Relaxed structures from a DFT study of interstitial Al in Mo3Al (Pm-3n)

They can include metastable forms and reference structures, such as a clean host or a free molecule. Learned potentials proposed many of the starting structures, and made any amorphous part.

A periodic cell (32 Al and 96 Mo atoms), relaxed in r2SCAN:
128
Lattice="9.8923 9.8923 0 9.8923 0 9.8923 9.8923 -9.8923 0" pbc="T T T"
Mo 7.419 -6.183 0
Mo 12.365 -6.183 0
Al 4.946 -4.946 0
Al 9.892 -4.946 0
Mo 7.419 -3.71 0
Mo 12.365 -3.71 0
Mo 2.473 -1.236 0
Mo 7.419 -1.237 0
Mo 12.365 -1.237 0
Mo 17.311 -1.237 0
Al 0 0 0
Al 4.946 0 0
Al 9.892 0 0
Al 14.838 0 0
Mo 2.473 1.237 0
Mo 7.419 1.237 0
Mo 12.365 1.236 0
Mo 17.312 1.237 0
Mo 7.419 3.71 0
Mo 12.365 3.71 0
Al 4.946 4.946 0
Al 9.892 4.946 0
Mo 7.419 6.183 0
Mo 12.365 6.183 0
Mo 9.892 -7.419 1.236
Mo 4.946 -2.473 1.236
Mo 9.892 -2.473 1.236
Mo 14.838 -2.473 1.236
Mo 4.946 2.473 1.236
Mo 9.892 2.473 1.236
Mo 14.838 2.473 1.236
Mo 9.892 7.419 1.236
Al 12.365 -7.419 2.473
Mo 8.656 -4.946 2.473
Mo 11.129 -4.946 2.473
Mo 13.602 -4.946 2.473
Mo 16.075 -4.946 2.473
Al 7.419 -2.473 2.473
Al 12.365 -2.473 2.473
Al 17.311 -2.473 2.473
Mo 3.71 0 2.473
Mo 6.183 0 2.473
Mo 8.656 0 2.473
Mo 11.129 0 2.473
Mo 13.602 0 2.473
Mo 16.075 0 2.473
Mo 18.548 0 2.473
Mo 21.021 0 2.473
Al 7.419 2.473 2.473
Al 12.365 2.473 2.473
Al 17.311 2.473 2.473
Mo 8.656 4.946 2.473
Mo 11.129 4.946 2.473
Mo 13.602 4.946 2.473
Mo 16.075 4.946 2.473
Al 12.365 7.419 2.473
Mo 14.838 -7.419 3.71
Mo 9.892 -2.473 3.71
Mo 14.838 -2.473 3.71
Mo 19.785 -2.473 3.71
Mo 9.892 2.473 3.71
Mo 14.838 2.473 3.71
Mo 19.785 2.473 3.71
Mo 14.838 7.419 3.71
Mo 12.365 -6.183 4.946
Mo 17.311 -6.183 4.946
Al 9.892 -4.946 4.946
Al 14.838 -4.946 4.946
Mo 12.365 -3.71 4.946
Mo 17.312 -3.71 4.946
Mo 7.419 -1.237 4.946
Mo 12.365 -1.237 4.946
Mo 17.312 -1.237 4.946
Mo 22.258 -1.237 4.946
Al 4.946 0 4.946
Al 9.892 0 4.946
Al 14.838 0 4.946
Al 19.785 0 4.946
Mo 7.419 1.237 4.946
Mo 12.365 1.237 4.946
Mo 17.312 1.236 4.946
Mo 22.258 1.237 4.946
Mo 12.365 3.71 4.946
Mo 17.312 3.71 4.946
Al 9.892 4.946 4.946
Al 14.838 4.946 4.946
Mo 12.365 6.183 4.946
Mo 17.312 6.183 4.946
Mo 14.838 -7.419 6.183
Mo 9.892 -2.473 6.183
Mo 14.838 -2.473 6.183
Mo 19.785 -2.473 6.183
Mo 9.892 2.473 6.183
Mo 14.838 2.473 6.183
Mo 19.785 2.473 6.183
Mo 14.838 7.419 6.183
Al 17.312 -7.419 7.419
Mo 13.602 -4.946 7.419
Mo 16.075 -4.946 7.419
Mo 18.548 -4.946 7.419
Mo 21.021 -4.946 7.419
Al 12.365 -2.473 7.419
Al 17.312 -2.473 7.419
Al 22.258 -2.473 7.419
Mo 8.656 0 7.419
Mo 11.129 0 7.419
Mo 13.602 0 7.419
Mo 16.075 0 7.419
Mo 18.548 0 7.419
Mo 21.021 0 7.419
Mo 23.494 0 7.419
Mo 25.967 0 7.419
Al 12.365 2.473 7.419
Al 17.311 2.473 7.419
Al 22.258 2.473 7.419
Mo 13.602 4.946 7.419
Mo 16.075 4.946 7.419
Mo 18.548 4.946 7.419
Mo 21.021 4.946 7.419
Al 17.312 7.419 7.419
Mo 19.785 -7.419 8.656
Mo 14.838 -2.473 8.656
Mo 19.785 -2.473 8.656
Mo 24.731 -2.473 8.656
Mo 14.838 2.473 8.656
Mo 19.785 2.473 8.656
Mo 24.731 2.473 8.656
Mo 19.785 7.419 8.656

A periodic cell (33 Al and 96 Mo atoms), relaxed in r2SCAN:
129
Lattice="9.8923 9.8923 0 9.8923 0 9.8923 9.8923 -9.8923 0" pbc="T T T"
Mo 12.293 -6.212 0.004
Mo 2.452 -1.258 -0.001
Mo 12.362 -1.229 0
Al 4.929 -0.08 0.032
Al 19.754 -0.014 0.001
Mo 2.399 1.197 0.024
Mo 12.378 1.233 0.004
Mo 12.401 3.697 0.01
Mo 12.402 6.181 0.005
Al 14.618 -4.812 0.101
Al 8.092 3.707 0.671
Mo 9.871 -7.423 1.237
Mo 4.945 -2.486 1.232
Mo 9.885 -2.458 1.23
Mo 14.839 -2.445 1.234
Mo 4.9 2.444 1.243
Mo 14.847 2.47 1.23
Mo 10.044 2.403 1.31
Mo 9.898 7.423 1.251
Mo 16.087 -4.98 2.439
Mo 8.657 -4.944 2.45
Al 7.421 -2.461 2.44
Al 17.309 2.467 2.437
Mo 16.086 4.951 2.445
Al 12.342 -7.422 2.474
Mo 13.584 -4.958 2.509
Mo 11.12 -4.946 2.462
Al 12.367 -2.48 2.468
Al 17.308 -2.492 2.458
Mo 3.693 0.002 2.479
Mo 6.177 0.001 2.474
Mo 8.672 -0.006 2.478
Mo 11.142 -0.013 2.476
Mo 13.609 -0.01 2.477
Mo 16.077 -0.015 2.464
Mo 18.543 -0.016 2.465
Mo 21.011 -0.005 2.476
Al 12.431 2.467 2.504
Mo 11.177 4.945 2.514
Mo 13.616 4.95 2.454
Al 12.367 7.424 2.479
Al 7.409 2.393 2.615
Mo 8.73 5.015 2.624
Mo 14.817 -7.419 3.713
Mo 9.897 -2.47 3.698
Mo 14.844 -2.489 3.704
Mo 19.788 -2.462 3.722
Mo 14.864 2.465 3.72
Mo 19.775 2.471 3.7
Mo 14.843 7.436 3.689
Mo 9.935 2.473 3.757
Al 14.835 -9.871 4.941
Mo 12.367 -6.184 4.947
Al 14.855 -4.953 4.943
Al 9.895 -4.945 4.921
Mo 12.369 -3.717 4.942
Mo 7.42 -1.217 4.924
Mo 12.373 -1.249 4.938
Mo 17.313 -1.245 4.942
Al 9.9 -0.007 4.947
Al 14.842 0 4.946
Al 19.781 0.005 4.947
Mo 17.31 1.221 4.878
Mo 22.255 1.242 4.949
Mo 17.317 3.737 4.872
Al 14.809 4.954 4.856
Mo 17.337 6.221 4.87
Mo 17.323 -6.172 4.981
Al 19.816 -4.942 5.01
Mo 17.317 -3.707 4.957
Mo 22.251 -1.226 4.952
Mo 7.426 1.236 4.981
Mo 12.372 1.22 4.952
Mo 12.38 3.709 4.96
Mo 12.372 6.198 4.952
Mo 14.817 7.477 6.149
Mo 14.832 -7.413 6.183
Mo 9.899 -2.477 6.165
Mo 14.837 -2.486 6.172
Mo 19.79 -2.465 6.189
Mo 9.875 2.468 6.196
Mo 14.839 2.505 6.193
Mo 19.82 2.484 6.164
Mo 16.093 5.202 7.127
Al 17.411 2.338 7.201
Al 17.299 -7.413 7.435
Mo 13.603 -4.954 7.412
Mo 16.073 -4.948 7.419
Mo 18.543 -4.944 7.426
Mo 21.033 -4.939 7.443
Al 12.362 -2.496 7.415
Al 17.308 -2.485 7.418
Al 22.259 -2.475 7.422
Mo 13.57 -0.059 7.397
Mo 8.653 0.011 7.417
Mo 11.11 -0.018 7.423
Mo 16.047 -0.037 7.417
Mo 18.546 -0.029 7.419
Mo 21.016 0.014 7.424
Mo 23.485 0.011 7.417
Mo 25.957 0.013 7.418
Al 12.278 2.463 7.389
Al 22.256 2.478 7.435
Mo 13.614 4.913 7.419
Mo 21.025 4.944 7.397
Mo 18.556 4.973 7.37
Al 17.345 7.497 7.401
Mo 14.839 -2.488 8.644
Mo 24.73 -2.437 8.626
Mo 19.786 7.417 8.648
Mo 19.759 -7.426 8.665
Mo 19.777 -2.46 8.656
Mo 14.551 2.215 8.672
Mo 19.751 2.506 8.666
Mo 24.732 2.473 8.652
Mo 16.356 3.713 8.938
Mo 17.252 1.286 9.846
Mo 17.264 6.13 9.831
Mo 17.305 -6.184 9.885
Al 14.855 -4.954 9.879
Al 19.749 -4.942 9.888
Mo 17.305 -3.697 9.883
Mo 22.19 -3.696 9.889
Mo 27.198 -1.262 9.89
Mo 17.311 -1.213 9.885
Al 19.77 0.017 9.888
Al 24.731 0.01 9.888
Mo 27.195 1.222 9.885
Al 19.927 5.025 9.881

A periodic cell (33 Al and 96 Mo atoms), relaxed in r2SCAN:
129
Lattice="9.8923 9.8923 0 9.8923 0 9.8923 9.8923 -9.8923 0" pbc="T T T"
Mo 7.423 -6.184 0.02
Al 9.906 -4.947 0.029
Mo 7.426 -3.72 0.024
Mo 7.424 -1.25 0.016
Al 19.779 -0.001 0.001
Mo 17.313 1.246 0.007
Mo 12.35 3.716 0.004
Al 14.834 4.95 0.033
Al 9.875 4.95 0.012
Mo 7.386 6.172 0.032
Mo 12.352 6.181 0.005
Mo 9.908 -7.412 1.24
Mo 4.944 -2.481 1.24
Mo 9.881 -2.471 1.237
Mo 14.811 -2.425 1.226
Mo 4.877 2.321 1.16
Mo 9.898 2.468 1.218
Mo 14.836 2.496 1.232
Mo 9.921 7.419 1.236
Al 6.183 4.274 1.797
Al 12.287 -2.456 2.438
Al 17.447 -2.253 2.369
Mo 13.563 0.075 2.446
Al 12.384 -7.404 2.474
Mo 8.67 -4.939 2.479
Mo 11.154 -4.945 2.477
Mo 13.653 -4.886 2.516
Al 7.413 -2.489 2.483
Mo 3.707 -0.012 2.466
Mo 6.172 -0.035 2.459
Mo 8.656 -0.036 2.464
Mo 11.109 0.021 2.47
Mo 21.03 0.004 2.469
Mo 16.047 0.073 2.465
Mo 18.563 0.068 2.472
Al 7.499 2.331 2.481
Al 12.353 2.505 2.469
Al 17.317 2.509 2.474
Mo 8.605 4.993 2.53
Mo 11.105 4.953 2.471
Mo 13.589 4.955 2.477
Mo 16.076 4.953 2.477
Al 12.377 7.419 2.474
Mo 16.077 -3.992 3.424
Mo 14.873 -7.385 3.696
Mo 9.879 -2.473 3.717
Mo 19.822 -2.472 3.736
Mo 14.583 -2.184 3.69
Mo 9.891 2.472 3.713
Mo 14.833 2.5 3.696
Mo 19.799 2.482 3.705
Mo 14.84 7.418 3.71
Mo 12.338 -6.18 4.943
Mo 12.329 -3.681 4.944
Mo 17.28 -1.248 4.943
Mo 22.27 -1.227 4.945
Al 4.953 0.003 4.927
Al 9.871 0.004 4.947
Al 19.784 -0.001 4.94
Mo 17.32 1.225 4.918
Mo 22.273 1.242 4.938
Mo 12.348 1.256 4.939
Mo 12.378 3.713 4.945
Mo 17.315 3.715 4.936
Al 19.774 4.95 4.943
Al 14.846 4.959 4.927
Mo 12.38 6.193 4.943
Mo 17.311 6.186 4.942
Mo 17.34 -6.19 4.991
Mo 7.413 -1.237 4.95
Mo 12.307 -1.204 4.965
Al 14.83 0.089 4.973
Mo 7.419 1.233 4.965
Al 9.972 4.914 4.961
Al 14.705 -5.046 5.162
Mo 17.568 -3.727 5.234
Mo 14.851 -7.455 6.198
Mo 9.881 -2.471 6.189
Mo 14.871 -2.473 6.168
Mo 19.844 -2.451 6.213
Mo 9.89 2.467 6.197
Mo 14.835 2.491 6.166
Mo 19.794 2.468 6.173
Mo 14.846 7.426 6.179
Al 17.314 -7.421 7.441
Mo 21.042 -4.946 7.438
Al 12.367 -2.477 7.415
Al 22.28 -2.469 7.42
Mo 8.65 -0.003 7.42
Mo 11.118 -0.007 7.424
Mo 13.587 -0.006 7.41
Mo 16.076 -0.014 7.402
Mo 18.564 -0.007 7.41
Mo 21.033 0.007 7.41
Mo 23.501 0.004 7.413
Mo 25.968 -0.001 7.415
Al 17.317 2.442 7.351
Al 12.36 2.466 7.415
Al 22.264 2.477 7.415
Mo 13.603 4.941 7.38
Mo 16.087 4.935 7.381
Mo 18.552 4.942 7.405
Mo 21.014 4.945 7.42
Al 17.306 7.403 7.419
Mo 16.104 -4.951 7.489
Mo 18.588 -4.97 7.492
Mo 13.588 -4.944 7.484
Al 17.321 -2.443 7.506
Mo 14.831 -2.498 8.641
Mo 24.732 -2.451 8.649
Mo 14.84 2.431 8.605
Mo 19.798 2.47 8.64
Mo 19.789 -7.423 8.664
Mo 19.803 -2.477 8.672
Mo 24.73 2.483 8.662
Mo 19.77 7.414 8.658
Mo 17.382 3.636 9.738
Al 14.759 4.957 9.747
Mo 17.311 1.189 9.847
Mo 22.254 -6.198 9.884
Mo 22.26 -3.703 9.888
Mo 12.357 -1.244 9.885
Mo 22.261 -1.22 9.883
Mo 27.193 -1.219 9.853
Al 14.834 -0.065 9.858
Al 19.791 -0.001 9.882
Al 24.729 0.024 9.887
Mo 12.354 1.224 9.886
Mo 22.254 1.247 9.886

A periodic cell (33 Al and 96 Mo atoms), relaxed in r2SCAN:
129
Lattice="9.8923 9.8923 0 9.8923 0 9.8923 9.8923 -9.8923 0" pbc="T T T"
Mo 7.425 -6.199 0.007
Al 4.965 -4.952 0.002
Al 14.723 0.055 0.002
Mo 7.413 6.149 0.016
Mo 12.408 6.156 0.001
Al 9.895 4.828 0.055
Mo 16.909 -1.321 0.231
Al 10.212 -9.575 0.325
Mo 4.95 -2.478 1.238
Mo 9.882 -2.475 1.229
Mo 9.893 2.445 1.231
Mo 4.955 2.48 1.23
Mo 14.844 2.477 1.243
Mo 9.887 7.413 1.204
Mo 9.885 -7.299 1.269
Mo 14.776 -2.483 1.264
Mo 8.644 -0.002 2.439
Mo 11.127 0.001 2.442
Al 7.417 2.478 2.444
Al 12.366 -7.418 2.472
Mo 16.062 -4.95 2.468
Mo 8.651 -4.941 2.475
Mo 11.124 -4.936 2.478
Mo 13.59 -4.949 2.474
Al 7.414 -2.477 2.458
Al 12.34 -2.474 2.475
Al 17.312 -2.507 2.546
Mo 3.727 -0.001 2.47
Mo 6.179 -0.003 2.451
Mo 13.581 -0.002 2.497
Mo 16.048 0.003 2.514
Mo 18.532 -0.006 2.505
Al 12.366 2.474 2.471
Al 17.308 2.462 2.474
Mo 8.652 4.946 2.476
Mo 13.608 4.941 2.476
Mo 16.077 4.942 2.474
Mo 11.138 4.952 2.475
Al 12.368 7.416 2.461
Mo 21.056 -0.007 2.594
Mo 14.834 -7.416 3.696
Mo 9.88 -2.483 3.7
Mo 14.813 -2.473 3.725
Mo 19.793 -2.466 3.692
Mo 9.89 2.5 3.685
Mo 14.833 2.478 3.713
Mo 19.783 2.473 3.726
Mo 14.836 7.417 3.707
Al 9.951 0.003 4.821
Mo 12.367 -6.193 4.941
Mo 17.311 -6.163 4.918
Al 14.835 -4.948 4.942
Al 19.789 -4.925 4.937
Mo 12.361 -3.721 4.941
Mo 7.411 -1.237 4.897
Mo 12.371 -1.239 4.943
Mo 22.262 -1.241 4.95
Al 4.95 0.001 4.934
Mo 12.37 1.246 4.949
Mo 17.305 1.241 4.949
Mo 7.409 1.268 4.876
Mo 12.371 3.716 4.938
Mo 17.309 3.709 4.942
Al 14.842 4.95 4.948
Al 19.785 4.937 4.949
Mo 12.369 6.185 4.94
Mo 17.316 6.18 4.943
Mo 17.307 -3.708 4.96
Mo 17.306 -1.234 4.956
Al 14.832 0.004 4.964
Al 19.769 -0.009 4.979
Mo 22.265 1.233 4.955
Mo 14.834 -7.422 6.168
Mo 9.908 -2.476 6.151
Mo 14.852 -2.477 6.182
Mo 19.784 -2.477 6.175
Mo 9.895 2.519 6.152
Mo 14.833 2.477 6.183
Mo 19.782 2.455 6.178
Mo 14.838 7.424 6.177
Mo 8.57 0.24 6.993
Al 17.277 -7.342 7.417
Mo 13.619 -4.971 7.417
Mo 16.075 -4.93 7.413
Mo 18.55 -4.934 7.412
Mo 21.025 -4.942 7.412
Al 12.437 -2.473 7.385
Al 17.316 -2.468 7.422
Al 22.245 -2.478 7.414
Mo 11.098 -0.004 7.408
Mo 13.584 0.008 7.424
Mo 16.068 0 7.413
Mo 18.54 -0.006 7.42
Mo 21.015 -0.01 7.415
Mo 23.487 -0.011 7.408
Mo 25.936 0.017 7.413
Al 22.262 2.448 7.416
Al 12.354 2.476 7.414
Al 17.307 2.461 7.412
Mo 13.601 4.944 7.415
Mo 16.071 4.945 7.421
Mo 18.547 4.902 7.41
Mo 21.05 4.883 7.408
Al 17.298 7.405 7.403
Mo 19.777 -7.391 8.638
Mo 19.778 -2.471 8.646
Mo 19.782 2.444 8.643
Mo 14.843 2.477 8.649
Mo 20.013 7.013 8.577
Mo 14.849 -2.478 8.656
Mo 24.687 -2.481 8.654
Mo 24.73 2.478 8.65
Al 18.81 8.932 8.902
Mo 22.256 -6.165 9.889
Al 19.775 -4.914 9.874
Al 24.72 -4.942 9.891
Mo 17.307 -3.716 9.89
Mo 22.239 -3.713 9.887
Mo 12.395 -1.252 9.884
Mo 17.313 -1.244 9.883
Mo 22.229 -1.247 9.888
Al 14.87 -0.015 9.881
Al 19.771 -0.014 9.876
Mo 17.309 1.23 9.88
Mo 22.231 1.234 9.891
Mo 27.197 1.206 9.885
Mo 12.484 1.271 9.883
Mo 17.302 3.701 9.878
Mo 22.283 3.689 9.888

A periodic cell (33 Al and 96 Mo atoms), relaxed in r2SCAN:
129
Lattice="9.8923 9.8923 0 9.8923 0 9.8923 9.8923 -9.8923 0" pbc="T T T"
Mo 12.366 -3.709 0.001
Mo 12.359 -1.239 0
Al 9.898 0.006 0.004
Al 9.893 4.906 0.005
Al 10.863 -8.928 0.967
Mo 4.938 -2.486 1.229
Mo 9.887 -2.451 1.237
Mo 14.825 -2.485 1.231
Mo 4.983 2.473 1.226
Mo 9.891 2.463 1.234
Mo 14.819 2.471 1.224
Mo 9.89 7.382 1.242
Mo 9.651 -7.02 1.307
Al 12.372 -7.413 2.477
Mo 13.597 -4.953 2.458
Mo 16.067 -4.952 2.465
Mo 8.618 -4.891 2.472
Mo 11.121 -4.909 2.47
Al 7.406 -2.455 2.464
Al 12.361 -2.468 2.468
Al 17.314 -2.484 2.466
Mo 3.732 -0.025 2.467
Mo 6.182 0.004 2.472
Mo 8.653 0.002 2.465
Mo 11.128 -0.001 2.461
Mo 13.6 -0.008 2.467
Mo 16.083 -0.016 2.456
Mo 18.571 -0.003 2.471
Al 7.424 2.47 2.467
Al 12.352 2.46 2.458
Al 17.229 2.465 2.496
Mo 8.643 4.934 2.468
Mo 11.118 4.927 2.468
Mo 13.592 4.923 2.467
Mo 16.049 4.963 2.463
Al 12.39 7.337 2.462
Mo 21.095 -0.243 2.876
Mo 14.831 -7.431 3.703
Mo 9.887 -2.462 3.702
Mo 14.835 -2.484 3.697
Mo 19.773 -2.525 3.727
Mo 9.884 2.469 3.705
Mo 14.815 2.469 3.698
Mo 19.759 2.47 3.731
Mo 14.834 7.414 3.711
Mo 12.353 -6.187 4.937
Mo 17.3 -6.193 4.94
Al 14.826 -4.958 4.932
Al 9.883 -4.944 4.932
Mo 12.359 -3.717 4.938
Mo 17.298 -3.724 4.941
Mo 17.299 -1.254 4.93
Mo 7.403 -1.241 4.925
Mo 12.363 -1.248 4.931
Al 9.899 0.001 4.903
Al 14.836 -0.012 4.916
Al 24.718 -0.009 4.946
Mo 7.406 1.234 4.931
Mo 12.363 1.226 4.924
Mo 17.298 1.232 4.936
Mo 12.361 3.7 4.92
Mo 17.307 3.714 4.939
Al 9.88 4.918 4.942
Al 14.833 4.941 4.938
Mo 17.301 6.186 4.939
Mo 22.259 -1.275 5.001
Mo 22.257 1.229 4.982
Mo 12.357 6.157 4.961
Al 19.719 -0.011 5.056
Mo 14.832 -7.425 6.173
Mo 9.885 -2.48 6.154
Mo 14.835 -2.486 6.166
Mo 19.779 -2.507 6.194
Mo 9.875 2.459 6.189
Mo 14.856 2.465 6.154
Mo 19.788 2.475 6.18
Mo 14.834 7.409 6.183
Mo 8.613 -0.001 7.288
Al 12.357 2.499 7.333
Al 17.3 -7.424 7.419
Mo 18.531 -4.96 7.405
Mo 21.016 -4.953 7.404
Mo 13.591 -4.949 7.405
Mo 16.06 -4.949 7.403
Al 12.36 -2.47 7.406
Al 17.303 -2.482 7.408
Al 22.251 -2.485 7.435
Mo 11.136 -0.001 7.378
Mo 13.621 -0.011 7.365
Mo 16.088 -0.006 7.383
Mo 18.542 -0.009 7.438
Mo 21.024 -0.005 7.439
Mo 23.489 -0.005 7.428
Mo 25.941 -0.007 7.409
Al 17.329 2.467 7.404
Al 22.255 2.469 7.422
Mo 13.606 4.942 7.412
Mo 16.078 4.942 7.406
Mo 18.544 4.928 7.401
Mo 21.018 4.934 7.405
Al 17.302 7.41 7.407
Mo 14.824 -2.485 8.636
Mo 19.775 -2.453 8.648
Mo 24.712 -2.488 8.649
Mo 14.895 2.475 8.615
Mo 24.718 2.471 8.642
Mo 19.783 7.292 8.611
Mo 19.781 -7.42 8.676
Mo 19.786 2.468 8.651
Mo 12.768 1.312 9.646
Al 19.455 9.566 9.561
Al 19.773 -4.836 9.825
Mo 17.26 -6.163 9.879
Mo 22.254 -6.159 9.864
Mo 17.277 -3.697 9.884
Mo 27.076 -1.279 9.889
Mo 12.365 -1.213 9.887
Mo 17.331 -1.242 9.881
Al 14.949 -0.065 9.878
Al 24.69 0.007 9.891
Mo 17.333 1.24 9.884
Mo 22.247 1.237 9.889
Mo 27.164 1.244 9.888
Mo 17.322 3.705 9.885
Mo 22.253 3.708 9.882
Al 14.84 4.934 9.881
Al 24.703 4.945 9.878
Mo 17.304 6.157 9.883
Mo 22.243 6.191 9.873

A periodic cell (33 Al and 96 Mo atoms), relaxed in r2SCAN:
129
Lattice="9.8923 9.8923 0 9.8923 0 9.8923 9.8923 -9.8923 0" pbc="T T T"
Al 4.947 -0.007 0.006
Mo 12.361 1.235 0.026
Mo 12.365 3.717 0.028
Al 9.885 4.944 0.023
Al 14.84 4.947 0.01
Mo 12.365 6.182 0.016
Mo 9.771 -7.416 1.198
Mo 4.949 -2.481 1.229
Mo 9.885 -2.483 1.224
Mo 14.846 -2.413 1.202
Mo 9.917 2.468 1.236
Mo 14.838 2.479 1.239
Mo 9.882 7.405 1.236
Mo 4.949 2.474 1.263
Al 12.047 -7.746 2.145
Mo 13.685 -4.542 2.232
Al 7.533 2.465 2.413
Mo 8.669 -4.957 2.46
Mo 11.157 -4.943 2.474
Mo 16.106 -4.944 2.451
Al 7.423 -2.496 2.465
Al 17.305 -2.466 2.468
Al 12.306 -2.36 2.465
Mo 20.984 -0.124 2.476
Mo 3.722 -0.036 2.475
Mo 6.207 -0.047 2.466
Mo 8.673 -0.029 2.471
Mo 11.128 0.023 2.468
Mo 13.61 0.025 2.472
Mo 16.076 0.015 2.472
Mo 18.528 -0.003 2.47
Al 12.376 2.483 2.484
Al 17.277 2.478 2.485
Mo 11.132 4.944 2.48
Mo 13.607 4.94 2.476
Mo 16.079 4.946 2.47
Mo 8.661 4.951 2.481
Al 12.378 7.382 2.479
Al 13.323 -6.441 3.452
Mo 9.884 -2.477 3.709
Mo 19.778 -2.482 3.711
Mo 14.844 -2.433 3.706
Mo 9.918 2.471 3.717
Mo 14.834 2.475 3.713
Mo 19.755 2.476 3.721
Mo 14.841 7.404 3.703
Mo 15.237 -7.652 3.783
Mo 17.353 -6.186 4.95
Mo 12.346 -3.684 4.946
Mo 17.31 -3.71 4.938
Mo 7.441 -1.257 4.942
Mo 17.311 -1.24 4.944
Mo 22.247 -1.224 4.936
Al 9.915 -0.008 4.943
Al 14.841 0.008 4.946
Al 19.779 0.007 4.945
Mo 12.372 1.238 4.944
Mo 17.305 1.229 4.948
Mo 12.369 3.713 4.94
Mo 17.297 3.703 4.948
Al 9.902 4.946 4.947
Al 14.831 4.937 4.937
Al 19.706 4.976 4.942
Mo 12.363 6.185 4.946
Mo 17.294 6.178 4.946
Al 14.85 -4.936 4.957
Mo 12.374 -1.233 4.951
Mo 7.478 1.204 4.951
Mo 22.259 1.263 4.952
Al 14.835 9.816 4.975
Mo 12.125 -6.104 5.364
Mo 14.839 -7.44 6.21
Mo 9.893 -2.473 6.191
Mo 14.832 -2.476 6.182
Mo 19.778 -2.473 6.177
Mo 9.908 2.472 6.181
Mo 14.84 2.469 6.184
Mo 19.737 2.465 6.207
Mo 14.839 7.401 6.177
Al 17.318 -7.424 7.411
Mo 16.075 -4.955 7.417
Mo 18.546 -4.948 7.417
Mo 21.014 -4.945 7.411
Al 12.362 -2.482 7.425
Al 17.305 -2.481 7.412
Al 22.251 -2.471 7.395
Mo 8.664 -0.006 7.418
Mo 11.13 -0.012 7.404
Mo 13.604 -0.009 7.409
Mo 16.07 -0.008 7.419
Mo 18.539 -0.01 7.421
Mo 21.009 -0.009 7.41
Mo 23.494 -0.01 7.416
Mo 25.976 0 7.419
Al 12.372 2.484 7.381
Al 17.288 2.465 7.422
Mo 13.597 4.948 7.403
Mo 16.071 4.946 7.399
Mo 18.527 4.943 7.441
Al 17.311 7.418 7.417
Mo 13.6 -4.942 7.463
Al 22.252 2.41 7.538
Mo 20.987 4.952 7.482
Mo 19.782 -7.422 8.634
Mo 19.776 -2.472 8.646
Mo 24.728 -2.452 8.634
Mo 14.838 -2.475 8.653
Mo 14.829 2.461 8.668
Mo 19.755 2.471 8.674
Mo 24.738 2.481 8.66
Mo 19.779 7.419 8.663
Mo 22.252 -3.686 9.844
Mo 12.37 1.197 9.766
Al 14.87 4.942 9.812
Mo 17.304 -6.182 9.884
Mo 22.262 -6.171 9.856
Al 19.793 -4.948 9.885
Mo 17.314 -3.716 9.885
Mo 12.364 -1.258 9.889
Mo 17.314 -1.247 9.883
Mo 22.257 -1.219 9.862
Mo 27.205 -1.229 9.885
Al 19.781 -0.005 9.888
Al 24.73 0.022 9.884
Mo 17.303 1.223 9.884
Mo 27.191 1.237 9.881
Mo 17.309 3.709 9.883
Mo 17.313 6.191 9.891
Al 19.781 9.887 9.887
